Relaxed point defects in Re8Al9Ge7 (P4mm)

Each is one defect in a periodic cell, named by the atoms that it adds and removes. Nearby atoms may have rearranged, and its site needn't be the most stable one. Unless it was free, the lattice is the bulk crystal's, which may come from another functional.

One interstitial H atom (Al18Ge14HRe16), relaxed in r2SCAN with the lattice free:
49
Lattice="-6.4971 -6.4799 0.0006 -6.4971 6.4799 0.0006 0.0007 6.4799 -8.1848" pbc="T T T"
Al -8.091 1.616 -7.524
Al -4.871 1.659 -7.504
Al -11.369 4.808 -7.504
Al -4.809 4.811 -7.505
Al -8.094 4.862 -7.52
Al -1.594 4.851 -7.524
Al -8.094 8.084 -7.52
Al -4.809 8.135 -7.505
Re -6.466 -0.007 -6.115
Re -9.71 3.235 -6.077
Re -6.471 3.235 -6.104
Re -3.213 3.232 -6.077
Re -9.721 6.473 -6.123
Re -6.459 6.473 -6.132
Re -3.217 6.473 -6.105
Re -6.471 9.712 -6.104
Ge -8.067 1.588 -4.858
Ge -4.859 1.591 -4.854
Ge -11.356 4.876 -4.854
Ge -8.069 4.882 -4.858
Ge -4.87 4.875 -4.856
Ge -1.57 4.879 -4.859
Ge -8.069 8.064 -4.858
Ge -4.87 8.072 -4.856
Ge -6.467 -3.246 -3.358
Ge -9.742 -0.007 -3.373
Al -6.444 -0.007 -3.403
Ge -3.213 -0.007 -3.353
Ge -9.714 3.233 -3.372
Ge -6.467 3.233 -3.358
Ge -3.217 3.234 -3.373
Al -6.471 6.473 -3.391
Re -8.097 -1.617 -2.11
Re -4.831 -1.638 -2.121
Re -11.335 1.623 -2.121
Re -8.097 1.604 -2.11
Re -4.831 1.625 -2.121
Re -1.6 1.627 -2.12
Re -8.097 4.839 -2.12
Re -4.837 4.843 -2.122
H -8.099 -0.007 -1.224
Al -6.477 -3.235 -0.709
Al -9.891 -0.007 -0.658
Al -6.293 -0.007 -0.698
Al -3.216 -0.007 -0.701
Al -9.706 3.224 -0.723
Al -6.477 3.222 -0.709
Al -3.208 3.243 -0.723
Al -6.469 6.473 -0.741
